Relaxed point defects in Ca5Al2Si2N8 (Pbcn)

Each is one defect in a periodic cell, named by the atoms that it adds and removes. Nearby atoms may have rearranged, and its site needn't be the most stable one. Unless it was free, the lattice is the bulk crystal's, which may come from another functional.

As in place of one Si atom (Al32AsCa80N128Si31, atomic moments summing to 0.7 μB), relaxed in r2SCAN:
272
Lattice="9.2255 -12.2812 0 9.2255 12.2812 0 0 0 15.4479" pbc="T T T"
N 10.528 -9.299 0.075
N 12.54 -6.231 0.079
N 10.527 -3.157 0.082
N 3.318 -0.091 0.077
N 12.537 -0.092 0.08
N 10.522 2.984 0.081
N 12.535 6.06 0.083
N 10.522 9.118 0.073
Si 9.169 -9.79 1.08
Si 9.169 -3.645 1.092
Ca 1.311 -0.795 1.128
Si 4.676 -0.576 1.091
Si 13.894 -0.581 1.092
Si 9.166 2.494 1.093
Si 4.67 5.561 1.092
Si 13.893 5.567 1.091
Si 9.163 8.631 1.084
Ca 10.525 -6.916 1.152
Ca 12.537 -3.85 1.16
Ca 3.312 -3.846 1.159
Ca 10.528 -0.778 1.161
Ca 3.313 2.287 1.152
Ca 12.532 2.291 1.16
Ca 10.526 5.365 1.159
N 8.807 -11.424 1.377
N 8.798 -5.275 1.391
N 5.048 -2.205 1.394
N 14.267 -2.21 1.394
N 8.798 0.865 1.396
N 5.039 3.932 1.397
N 14.259 3.937 1.386
N 8.794 7.003 1.395
Ca 7.4 -7.181 1.585
Ca 6.439 -4.115 1.597
Ca 16.623 -1.052 1.588
Ca 7.405 -1.045 1.6
Ca 6.437 2.024 1.602
Ca 15.653 2.025 1.589
Ca 7.4 5.093 1.601
Ca 6.434 8.162 1.599
N 9.056 -8.769 2.48
N 4.785 -5.697 2.495
N 14.009 -5.703 2.497
N 9.055 -2.63 2.497
N 4.793 0.442 2.495
N 14.01 0.434 2.495
N 9.051 3.51 2.498
N 9.049 9.651 2.486
Al 10.57 -8.679 3.637
N 11.299 -6.995 3.595
N 11.764 -3.919 3.599
N 2.094 -0.869 3.554
N 11.301 -0.848 3.599
N 2.527 2.206 3.587
N 11.765 2.222 3.599
N 11.297 5.293 3.598
N 11.768 8.356 3.601
Al 10.565 9.738 3.642
Al 12.498 -5.604 3.665
Al 10.564 -2.531 3.665
Al 3.282 0.528 3.659
Al 12.504 0.539 3.665
Al 10.563 3.608 3.665
Al 12.503 6.674 3.662
Ca 9.282 -11.503 3.791
Ca 9.222 -5.293 3.862
Ca 4.627 -2.228 3.858
Ca 13.835 -2.217 3.863
Ca 9.23 0.848 3.865
Ca 4.609 3.916 3.866
Ca 13.84 3.913 3.864
Ca 9.224 6.985 3.867
Al 7.869 -8.663 4.022
N 7.16 -6.972 4.111
Al 5.951 -5.596 4.057
N 6.684 -3.91 4.125
Al 7.891 -2.527 4.062
N 7.16 -0.84 4.126
N 16.398 -0.831 4.121
Al 5.954 0.542 4.064
Al 15.183 0.551 4.057
N 6.679 2.231 4.133
N 15.878 2.253 4.084
Al 7.886 3.612 4.063
N 7.153 5.298 4.13
Al 5.949 6.683 4.062
N 6.678 8.372 4.125
Al 7.888 9.752 4.056
N 9.379 -8.735 5.199
N 4.445 -5.706 5.23
N 13.664 -5.707 5.229
N 9.399 -2.628 5.231
N 4.443 0.426 5.228
N 13.674 0.438 5.228
N 9.396 3.509 5.229
N 9.403 9.634 5.213
Ca 11.029 -7.203 6.137
Ca 12.016 -4.122 6.126
Ca 1.914 -1.15 6.099
Ca 11.056 -1.046 6.125
Ca 2.764 1.999 6.13
Ca 12.021 2.022 6.129
Ca 11.05 5.086 6.126
Ca 12.027 8.139 6.131
N 0.678 0.72 6.238
N 9.659 -5.274 6.328
N 4.21 -2.218 6.332
N 13.416 -2.207 6.331
N 9.658 0.863 6.332
N 4.162 3.928 6.337
N 13.407 3.936 6.339
N 9.654 6.996 6.335
As 9.076 -9.974 6.537
Ca 7.914 -6.905 6.576
Ca 5.928 -3.85 6.569
Ca 15.141 -3.849 6.563
Si 9.289 -3.646 6.635
Ca 7.933 -0.776 6.568
Ca 17.176 -0.766 6.552
Si 4.576 -0.584 6.638
Si 13.788 -0.576 6.634
Ca 5.904 2.293 6.57
Ca 15.154 2.301 6.582
Si 9.284 2.491 6.634
Ca 7.922 5.358 6.568
Si 4.545 5.557 6.634
Si 13.782 5.564 6.641
Si 9.287 8.629 6.625
N 7.934 -3.157 7.649
N 5.929 -0.083 7.647
N 7.924 2.979 7.645
N 5.907 6.046 7.641
N 7.93 9.131 7.632
N 5.908 -6.214 7.655
N 15.14 -0.084 7.653
N 10.439 -9.198 7.798
N 7.797 -9.134 7.784
N 12.535 -6.066 7.807
N 10.53 -2.979 7.804
N 3.338 0.061 7.813
N 12.54 0.08 7.801
N 10.521 3.156 7.805
N 12.539 6.232 7.808
N 10.528 9.291 7.798
Si 9.138 -8.613 8.844
Si 4.67 -5.552 8.821
Si 13.896 -5.573 8.814
Si 9.173 -2.492 8.818
Si 4.682 0.568 8.819
Si 13.889 0.574 8.819
Si 9.162 3.644 8.816
Si 9.168 9.795 8.803
Ca 10.545 -5.342 8.895
Ca 3.316 -2.298 8.891
Ca 12.54 -2.295 8.882
Ca 1.332 0.757 8.889
Ca 10.533 0.776 8.883
Ca 3.283 3.826 8.874
Ca 12.519 3.85 8.887
Ca 10.523 6.915 8.883
N 5.044 -3.924 9.124
N 14.269 -3.942 9.113
N 8.803 -0.862 9.12
N 5.032 2.204 9.118
N 14.233 2.204 9.137
N 8.792 5.274 9.117
N 8.799 11.431 9.099
N 8.855 -6.968 9.16
Ca 7.412 -5.094 9.333
Ca 6.446 -2.025 9.329
Ca 15.664 -2.022 9.316
Ca 7.408 1.044 9.324
Ca 6.429 4.112 9.322
Ca 7.401 7.186 9.318
Ca 6.384 -8.148 9.369
Ca 16.601 1.056 9.364
N 9.046 -9.649 10.239
N 9.058 -3.504 10.226
N 4.796 -0.444 10.226
N 14.01 -0.447 10.221
N 9.053 2.629 10.222
N 4.784 5.691 10.218
N 14 5.723 10.235
N 9.05 8.784 10.213
N 11.769 -8.375 11.319
N 11.31 -5.293 11.333
N 2.541 -2.229 11.319
N 11.769 -2.229 11.322
N 2.076 0.839 11.321
N 11.297 0.842 11.326
N 11.761 3.915 11.328
N 11.286 6.983 11.319
Al 10.56 -9.757 11.39
Al 12.503 -6.688 11.387
Al 10.567 -3.612 11.394
Al 3.281 -0.545 11.388
Al 12.5 -0.545 11.389
Al 10.561 2.527 11.391
Al 12.492 5.602 11.393
Al 10.56 8.67 11.382
Ca 9.237 -6.982 11.591
Ca 4.617 -3.919 11.587
Ca 13.834 -3.925 11.583
Ca 9.228 -0.851 11.587
Ca 4.613 2.219 11.585
Ca 13.819 2.212 11.595
Ca 9.221 5.286 11.585
Ca 9.227 11.429 11.582
Al 7.883 -9.745 11.8
Al 5.944 -6.674 11.803
Al 7.891 -3.61 11.791
N 15.909 -2.228 11.85
Al 5.955 -0.543 11.789
Al 15.173 -0.545 11.787
Al 7.888 2.526 11.787
Al 5.951 5.595 11.782
N 7.152 6.983 11.844
Al 7.885 8.669 11.78
N 6.672 -8.364 11.87
N 7.152 -5.293 11.86
N 6.69 -2.226 11.859
N 7.158 0.841 11.853
N 16.372 0.846 11.858
N 6.685 3.911 11.851
N 9.395 8.767 12.945
N 9.399 -9.656 12.958
N 9.401 -3.512 12.957
N 4.444 -0.444 12.953
N 13.664 -0.443 12.954
N 9.396 2.627 12.955
N 4.444 5.695 12.953
N 13.655 5.703 12.96
Ca 12.016 -8.169 13.847
Ca 2.792 -2.029 13.842
Ca 1.827 1.044 13.847
Ca 11.046 7.185 13.847
Ca 11.052 -5.095 13.852
Ca 12.015 -2.028 13.85
Ca 11.047 1.044 13.853
Ca 12.011 4.116 13.856
N 9.658 11.41 14.047
N 9.656 -7.005 14.059
N 4.183 -3.932 14.055
N 13.411 -3.94 14.055
N 9.656 -0.865 14.055
N 4.187 2.203 14.054
N 13.403 2.201 14.059
N 9.651 5.274 14.054
Ca 7.926 -5.362 14.29
Ca 5.916 -2.294 14.294
Ca 15.137 -2.299 14.289
Ca 7.926 0.774 14.291
Ca 17.15 0.771 14.289
Ca 5.915 3.844 14.29
Ca 15.133 3.845 14.294
Ca 7.92 6.913 14.287
Si 9.282 9.781 14.349
Si 9.286 -8.635 14.356
Si 4.549 -5.561 14.361
Si 13.781 -5.569 14.357
Si 9.286 -2.494 14.36
Si 4.558 0.573 14.356
Si 13.777 0.572 14.36
Si 9.281 3.645 14.359
N 7.927 -9.127 15.364
N 5.909 -6.049 15.369
N 7.929 -2.982 15.371
N 5.916 0.088 15.369
N 15.135 0.081 15.368
N 7.925 3.156 15.371
N 5.912 6.223 15.371
N 7.925 9.293 15.361

As in place of one Si atom (Al16AsCa40N64Si15, charge +1), loosely relaxed in HSE06:
136
Lattice="9.2255 -6.1406 0 9.2255 6.1406 0 0 0 15.4479" pbc="T T T"
N 10.52 -3.157 0.086
N 3.317 -0.093 0.075
N 12.543 -0.089 0.078
N 10.519 2.977 0.077
Si 9.161 -3.647 1.088
Ca 1.305 -0.786 1.133
Ca 10.526 -0.762 1.139
Si 4.672 -0.572 1.091
Si 13.899 -0.572 1.091
Ca 12.536 2.3 1.15
Si 9.161 2.496 1.087
Ca 12.54 -3.842 1.151
N 8.796 -5.278 1.384
N 5.045 -2.199 1.401
N 14.269 -2.2 1.398
N 8.791 0.87 1.392
Ca 6.429 -4.117 1.593
Ca 16.621 -1.055 1.581
Ca 7.403 -1.039 1.583
Ca 6.432 2.025 1.595
N 9.048 -2.642 2.505
N 14.011 0.447 2.496
N 4.772 0.451 2.493
N 9.052 3.513 2.493
N 11.761 -3.908 3.632
Al 10.578 -2.52 3.634
N 2.061 -0.836 3.597
N 11.285 -0.831 3.591
N 11.77 2.237 3.6
Al 3.266 0.545 3.662
Al 12.499 0.55 3.654
Al 10.561 3.616 3.657
Ca 9.216 -5.351 3.79
Ca 9.221 0.857 3.843
Ca 4.594 -2.215 3.853
Ca 13.865 -2.217 3.858
Al 7.857 -2.516 4.035
N 7.151 -0.831 4.116
N 16.378 -0.843 4.122
Al 5.944 0.549 4.054
Al 15.175 0.543 4.065
N 6.68 2.231 4.132
Al 7.886 3.612 4.053
N 6.698 -3.921 4.163
N 9.378 -2.538 5.226
N 4.441 0.442 5.232
N 13.658 0.442 5.232
N 9.394 3.524 5.231
Ca 12.083 -4.114 6.123
Ca 1.845 -1.069 6.122
Ca 11.078 -0.998 6.091
Ca 12.008 2.031 6.114
N 9.656 -5.311 6.276
N 4.169 -2.198 6.329
N 13.417 -2.202 6.335
N 9.658 0.875 6.324
Ca 5.872 -3.847 6.574
As 9.278 -3.653 6.609
Ca 17.118 -0.815 6.56
Ca 7.913 -0.724 6.552
Si 4.551 -0.574 6.635
Si 13.782 -0.573 6.636
Ca 5.932 2.297 6.57
Si 9.289 2.501 6.631
N 5.907 -0.095 7.648
N 15.137 -0.087 7.645
N 7.932 2.984 7.645
N 7.908 -3.156 7.67
N 10.518 -2.985 7.822
N 3.314 0.096 7.802
N 12.545 0.088 7.804
N 10.523 3.16 7.8
Si 4.675 0.574 8.816
Si 13.901 0.573 8.817
Si 9.169 3.645 8.813
Si 9.162 -2.482 8.867
Ca 12.563 -2.288 8.89
Ca 10.534 0.779 8.887
Ca 12.532 3.836 8.889
Ca 1.334 0.742 8.96
N 8.796 -0.865 9.126
N 5.045 2.202 9.117
N 14.27 2.202 9.117
N 8.807 5.278 9.11
Ca 6.412 -2.023 9.348
Ca 7.4 1.046 9.339
Ca 6.444 4.102 9.342
Ca 16.614 1.017 9.365
N 9.057 -3.533 10.223
N 4.785 -0.442 10.219
N 14.017 -0.448 10.216
N 9.053 2.631 10.217
N 11.77 -2.23 11.306
N 2.071 0.838 11.326
N 11.294 0.839 11.316
N 11.77 3.911 11.316
Al 10.57 -3.613 11.401
Al 3.278 -0.547 11.394
Al 12.5 -0.543 11.385
Al 10.566 2.526 11.386
Ca 9.224 -0.83 11.608
Ca 4.613 2.218 11.593
Ca 13.832 2.219 11.594
Ca 9.218 5.273 11.606
Al 7.886 -3.616 11.798
N 6.684 -2.232 11.843
Al 5.955 -0.543 11.791
Al 15.177 -0.547 11.793
N 7.163 0.836 11.848
Al 7.888 2.524 11.789
N 16.386 0.835 11.856
N 6.684 3.908 11.85
N 9.401 -3.509 12.956
N 4.446 -0.445 12.955
N 13.664 -0.443 12.952
N 9.4 2.628 12.95
Ca 12.017 -2.026 13.847
Ca 11.051 1.045 13.845
Ca 12.016 4.111 13.843
Ca 1.821 1.041 13.852
N 9.655 -0.866 14.058
N 4.179 2.2 14.054
N 13.408 2.202 14.053
N 9.656 5.269 14.054
Ca 5.913 -2.297 14.291
Ca 7.922 0.777 14.295
Ca 17.149 0.77 14.294
Ca 5.912 3.84 14.29
Si 9.289 -2.494 14.362
Si 4.55 0.573 14.358
Si 13.776 0.574 14.357
Si 9.288 3.641 14.356
N 7.93 -2.979 15.371
N 5.906 0.092 15.372
N 15.133 0.09 15.369
N 7.929 3.16 15.366

As in place of one Si atom (Al16AsCa40N64Si15, atomic moments summing to 0.6 μB), relaxed in HSE06:
136
Lattice="9.2255 -6.1406 0 9.2255 6.1406 0 0 0 15.4479" pbc="T T T"
N 10.522 -3.16 0.079
N 3.318 -0.084 0.079
N 12.542 -0.096 0.08
N 10.522 2.98 0.078
Si 9.162 -3.647 1.082
Ca 1.311 -0.789 1.129
Si 4.674 -0.569 1.091
Si 13.899 -0.58 1.091
Si 9.161 2.497 1.085
Ca 12.536 -3.847 1.156
Ca 10.526 -0.772 1.15
Ca 12.536 2.295 1.16
N 8.804 -5.278 1.381
N 5.042 -2.198 1.386
N 14.269 -2.207 1.397
N 8.798 0.87 1.391
Ca 6.428 -4.114 1.592
Ca 7.403 -1.035 1.585
Ca 16.625 -1.045 1.595
Ca 6.436 2.03 1.606
N 9.052 -2.623 2.478
N 14.01 0.436 2.492
N 4.786 0.453 2.491
N 9.046 3.515 2.487
N 11.749 -3.933 3.589
Al 10.568 -2.537 3.637
N 2.089 -0.868 3.551
N 11.298 -0.855 3.593
N 11.766 2.214 3.599
Al 10.564 3.598 3.643
Al 3.277 0.53 3.659
Al 12.502 0.531 3.662
Ca 9.286 -5.367 3.795
Ca 4.629 -2.23 3.858
Ca 13.833 -2.226 3.868
Ca 9.229 0.844 3.864
Al 7.865 -2.519 4.023
N 6.642 -3.879 4.077
N 7.164 -0.822 4.107
N 16.404 -0.822 4.123
Al 5.95 0.552 4.06
Al 15.184 0.553 4.058
N 6.667 2.246 4.131
Al 7.886 3.617 4.061
N 9.374 -2.594 5.202
N 4.441 0.43 5.231
N 13.673 0.429 5.227
N 9.402 3.501 5.216
Ca 11.993 -4.139 6.126
Ca 1.91 -1.137 6.095
Ca 11.031 -1.065 6.131
Ca 12.034 2 6.127
N 9.899 -5.405 6.249
N 4.21 -2.207 6.339
N 13.388 -2.209 6.336
N 9.665 0.866 6.33
As 9.083 -3.818 6.542
Ca 5.94 -3.847 6.584
Ca 7.916 -0.759 6.575
Ca 17.18 -0.761 6.555
Si 4.571 -0.574 6.648
Si 13.773 -0.583 6.636
Ca 5.908 2.306 6.573
Si 9.294 2.495 6.628
N 7.937 2.989 7.639
N 5.923 -0.064 7.656
N 15.13 -0.098 7.651
N 10.427 -3.058 7.79
N 7.802 -3 7.782
N 3.339 0.072 7.821
N 12.537 0.074 7.804
N 10.526 3.162 7.799
Si 9.134 -2.473 8.844
Si 4.685 0.584 8.824
Si 13.891 0.562 8.819
Si 9.165 3.657 8.806
Ca 12.505 -2.313 8.873
Ca 1.33 0.756 8.892
Ca 10.549 0.797 8.892
Ca 12.531 3.843 8.889
N 5.031 2.217 9.123
N 14.236 2.19 9.139
N 8.797 5.29 9.104
N 8.861 -0.829 9.16
Ca 7.422 1.046 9.334
Ca 6.431 4.116 9.321
Ca 6.389 -2.018 9.377
Ca 16.602 1.05 9.373
N 9.043 -3.508 10.24
N 14.009 -0.456 10.222
N 4.79 -0.418 10.238
N 9.059 2.65 10.22
N 11.764 -2.234 11.321
N 2.065 0.837 11.326
N 11.309 0.848 11.334
N 11.774 3.915 11.325
Al 10.557 -3.617 11.392
Al 12.498 -0.55 11.387
Al 3.278 -0.539 11.394
Al 10.568 2.531 11.392
Ca 9.239 -0.843 11.59
Ca 4.609 2.228 11.582
Ca 13.814 2.205 11.597
Ca 9.228 5.29 11.584
Al 7.881 -3.607 11.803
Al 5.954 -0.532 11.805
Al 15.175 -0.547 11.792
Al 7.89 2.533 11.789
N 6.675 -2.225 11.874
N 7.164 0.847 11.861
N 16.374 0.844 11.861
N 6.687 3.913 11.858
N 9.398 -3.519 12.963
N 4.439 -0.442 12.963
N 13.663 -0.447 12.956
N 9.403 2.625 12.954
Ca 12.014 -2.029 13.848
Ca 1.824 1.043 13.846
Ca 11.05 1.042 13.849
Ca 12.019 4.112 13.845
N 9.66 5.27 14.049
N 9.657 -0.869 14.059
N 4.179 2.204 14.052
N 13.404 2.196 14.061
Ca 5.91 -2.299 14.293
Ca 7.924 0.774 14.289
Ca 17.149 0.768 14.291
Ca 5.913 3.839 14.291
Si 9.288 -2.497 14.359
Si 4.55 0.579 14.36
Si 13.775 0.568 14.361
Si 9.29 3.643 14.354
N 7.928 -2.985 15.364
N 5.908 0.097 15.37
N 15.133 0.083 15.368
N 7.931 3.16 15.363

As in place of one Si atom (Al16AsCa40N64Si15, charge -1), relaxed in HSE06:
136
Lattice="9.2255 -6.1406 0 9.2255 6.1406 0 0 0 15.4479" pbc="T T T"
N 10.521 -3.146 0.076
N 3.31 -0.06 0.07
N 12.535 -0.089 0.073
N 10.521 2.985 0.078
Si 9.157 -3.629 1.077
Ca 1.314 -0.79 1.116
Si 4.656 -0.553 1.088
Si 13.885 -0.584 1.09
Si 9.158 2.507 1.087
Ca 12.515 -3.851 1.171
Ca 10.521 -0.777 1.165
Ca 12.517 2.282 1.169
N 8.817 -5.266 1.374
N 4.999 -2.185 1.354
N 14.25 -2.211 1.387
N 8.799 0.881 1.395
Ca 6.39 -4.095 1.554
Ca 7.392 -1.014 1.579
Ca 16.618 -1.025 1.592
Ca 6.425 2.042 1.609
N 9.049 -2.582 2.454
N 13.978 0.422 2.49
N 4.765 0.458 2.497
N 9.045 3.538 2.481
N 11.703 -3.939 3.586
N 2.07 -0.854 3.581
N 11.284 -0.865 3.642
N 11.736 2.203 3.592
Al 10.526 -2.541 3.669
Al 3.267 0.548 3.695
Al 12.491 0.525 3.682
Al 10.553 3.604 3.658
Ca 9.324 -5.397 3.754
Ca 4.612 -2.227 3.84
N 6.526 -3.788 3.916
Ca 13.801 -2.221 3.884
Ca 9.237 0.83 3.885
Al 7.83 -2.503 3.98
Al 15.186 0.6 4.032
Al 7.872 3.635 4.048
N 7.177 -0.786 4.1
N 16.419 -0.783 4.091
Al 5.942 0.57 4.063
N 6.643 2.274 4.114
N 9.311 -2.691 5.207
N 4.436 0.459 5.241
N 13.7 0.473 5.23
N 9.381 3.491 5.219
Ca 1.866 -1.102 6.143
Ca 11.995 1.999 6.124
Ca 11.84 -4.062 6.22
As 8.602 -4.085 6.258
N 4.164 -2.194 6.321
N 13.422 -2.179 6.317
Ca 11.012 -1.135 6.259
N 9.646 0.854 6.344
N 9.843 -5.379 6.417
Ca 17.143 -0.791 6.543
Ca 5.844 -3.849 6.616
Ca 7.936 -0.82 6.581
Si 4.552 -0.566 6.64
Si 13.783 -0.557 6.633
Ca 5.87 2.294 6.576
Si 9.278 2.484 6.636
N 5.927 -0.11 7.64
N 7.931 2.99 7.644
N 7.965 -3.158 7.74
N 15.138 -0.106 7.671
N 3.346 0.079 7.833
N 12.565 0.14 7.795
N 10.524 3.152 7.797
N 10.736 -2.855 8.019
Si 9.283 -2.495 8.797
Si 4.707 0.557 8.827
Si 13.918 0.585 8.824
Ca 1.32 0.872 8.829
Si 9.177 3.652 8.81
Ca 12.649 -2.26 8.946
Ca 10.538 0.743 8.891
Ca 12.552 3.853 8.888
N 8.79 -0.869 9.122
N 5.107 2.177 9.137
N 14.286 2.214 9.129
N 8.807 5.277 9.127
Ca 7.429 1.043 9.307
Ca 6.469 4.117 9.334
Ca 6.512 -2.033 9.355
Ca 16.65 1.047 9.356
N 9.062 -3.491 10.244
N 4.81 -0.459 10.233
N 14.024 -0.417 10.241
N 9.067 2.635 10.218
N 2.094 0.845 11.341
N 11.307 0.841 11.333
N 11.779 3.912 11.334
Al 10.589 -3.604 11.377
N 11.807 -2.229 11.387
Al 3.291 -0.542 11.388
Al 12.515 -0.539 11.413
Al 10.575 2.526 11.387
Ca 9.227 -0.867 11.575
Ca 4.629 2.213 11.596
Ca 13.857 2.221 11.586
Ca 9.277 5.313 11.563
Al 7.91 -3.61 11.794
Al 5.968 -0.544 11.792
Al 15.194 -0.539 11.796
Al 7.897 2.531 11.782
N 6.7 -2.228 11.882
N 7.166 0.846 11.864
N 16.396 0.845 11.87
N 6.69 3.912 11.858
N 9.415 -3.516 12.963
N 4.456 -0.445 12.963
N 13.686 -0.442 12.967
N 9.407 2.623 12.954
Ca 11.046 1.037 13.844
Ca 1.83 1.055 13.835
Ca 12.028 4.113 13.844
Ca 12.022 -2.029 13.851
N 4.192 2.209 14.047
N 9.667 5.272 14.05
N 9.646 -0.86 14.056
N 13.415 2.2 14.058
Ca 5.911 -2.285 14.285
Ca 7.922 0.783 14.28
Ca 17.155 0.772 14.283
Si 9.292 3.646 14.349
Ca 5.914 3.845 14.288
Si 9.289 -2.491 14.351
Si 4.554 0.586 14.357
Si 13.779 0.574 14.363
N 7.924 -2.98 15.353
N 5.905 0.111 15.377
N 15.13 0.082 15.376
N 7.931 3.169 15.36

As in place of one Si atom (Al16AsCa40N64Si15, charge -2, atomic moments summing to 0.5 μB), relaxed in HSE06:
136
Lattice="9.2255 -6.1406 0 9.2255 6.1406 0 0 0 15.4479" pbc="T T T"
N 10.518 -3.157 0.079
N 3.313 -0.065 0.083
N 12.535 -0.097 0.086
N 10.522 2.983 0.084
Si 9.158 -3.639 1.09
Ca 1.314 -0.782 1.137
Si 4.665 -0.564 1.094
Si 13.889 -0.59 1.098
Si 9.159 2.5 1.09
Ca 12.52 -3.855 1.171
Ca 10.52 -0.793 1.181
Ca 12.52 2.28 1.181
N 8.809 -5.273 1.377
N 5.013 -2.198 1.357
N 14.259 -2.218 1.386
N 8.801 0.872 1.398
Ca 6.404 -4.106 1.583
Ca 7.393 -1.032 1.62
Ca 16.623 -1.026 1.615
Ca 6.433 2.034 1.622
N 9.051 -2.598 2.472
N 4.796 0.442 2.501
N 13.984 0.41 2.5
N 9.044 3.527 2.481
N 11.744 -3.941 3.544
N 2.128 -0.904 3.521
N 11.283 -0.884 3.646
N 11.738 2.177 3.593
Al 10.564 3.582 3.641
Al 10.532 -2.57 3.688
Al 3.28 0.531 3.685
Al 12.493 0.504 3.692
Ca 9.334 -5.38 3.828
N 6.53 -3.81 3.949
Ca 4.62 -2.23 3.851
Ca 13.802 -2.235 3.885
Ca 9.253 0.824 3.901
Al 7.856 -2.546 4.042
N 7.187 -0.816 4.12
N 16.405 -0.813 4.095
Al 5.958 0.549 4.076
Al 15.189 0.58 4.054
N 6.659 2.252 4.123
Al 7.881 3.621 4.061
N 9.336 -2.777 5.238
N 4.443 0.447 5.237
N 13.696 0.454 5.237
N 9.398 3.462 5.207
Ca 1.919 -1.163 6.093
Ca 12.022 1.978 6.148
N 9.982 -5.471 6.183
Ca 11.832 -4.067 6.178
N 4.195 -2.191 6.338
N 13.411 -2.19 6.317
Ca 10.99 -1.153 6.264
N 9.668 0.847 6.345
As 8.654 -4.194 6.43
Ca 5.902 -3.822 6.612
Ca 7.914 -0.802 6.587
Ca 17.182 -0.764 6.557
Si 13.776 -0.571 6.642
Ca 5.87 2.301 6.584
Si 9.293 2.474 6.636
Si 4.56 -0.555 6.654
N 7.942 2.977 7.644
N 7.845 -2.907 7.728
N 5.922 -0.061 7.653
N 15.123 -0.131 7.686
N 3.348 0.083 7.841
N 12.556 0.125 7.803
N 10.532 3.14 7.806
N 10.685 -2.853 8.02
Ca 10.497 -5.271 8.732
Si 9.222 -2.445 8.786
Si 4.697 0.584 8.835
Si 13.911 0.578 8.83
Si 9.179 3.647 8.811
Ca 12.616 -2.264 8.939
Ca 10.543 0.756 8.904
Ca 12.547 3.866 8.887
N 14.266 2.209 9.138
N 8.806 5.271 9.118
N 8.816 -0.806 9.19
N 5.093 2.204 9.153
Ca 7.426 1.059 9.321
Ca 16.664 1.103 9.271
Ca 6.468 4.139 9.329
Ca 6.477 -1.997 9.367
N 9.028 -3.465 10.236
N 4.797 -0.424 10.249
N 9.067 2.643 10.232
N 14.006 -0.421 10.252
N 2.068 0.845 11.342
N 11.781 3.914 11.339
Al 10.564 -3.605 11.355
N 11.792 -2.232 11.394
Al 3.273 -0.532 11.389
Al 12.506 -0.544 11.421
N 11.313 0.849 11.358
Al 10.573 2.532 11.399
Ca 9.257 5.342 11.541
Ca 9.224 -0.865 11.579
Ca 4.624 2.223 11.595
Ca 13.847 2.213 11.584
Al 7.889 -3.605 11.788
Al 5.953 -0.533 11.811
Al 15.186 -0.535 11.795
Al 7.895 2.538 11.795
N 6.679 -2.22 11.906
N 7.148 0.859 11.892
N 16.382 0.85 11.873
N 6.693 3.921 11.868
N 9.399 -3.518 12.961
N 13.68 -0.452 12.978
N 4.434 -0.442 12.973
N 9.407 2.617 12.965
Ca 1.825 1.053 13.826
Ca 12.023 4.112 13.846
Ca 12.013 -2.035 13.854
Ca 11.044 1.034 13.854
N 9.665 5.271 14.049
N 9.649 -0.867 14.068
N 4.189 2.208 14.056
N 13.406 2.194 14.066
Ca 5.909 -2.295 14.3
Ca 7.922 0.773 14.293
Ca 17.152 0.772 14.288
Ca 5.914 3.844 14.294
Si 9.284 -2.498 14.356
Si 4.55 0.584 14.365
Si 13.775 0.568 14.371
Si 9.292 3.646 14.354
N 7.924 -2.983 15.365
N 5.906 0.101 15.377
N 15.129 0.081 15.382
N 7.932 3.162 15.364
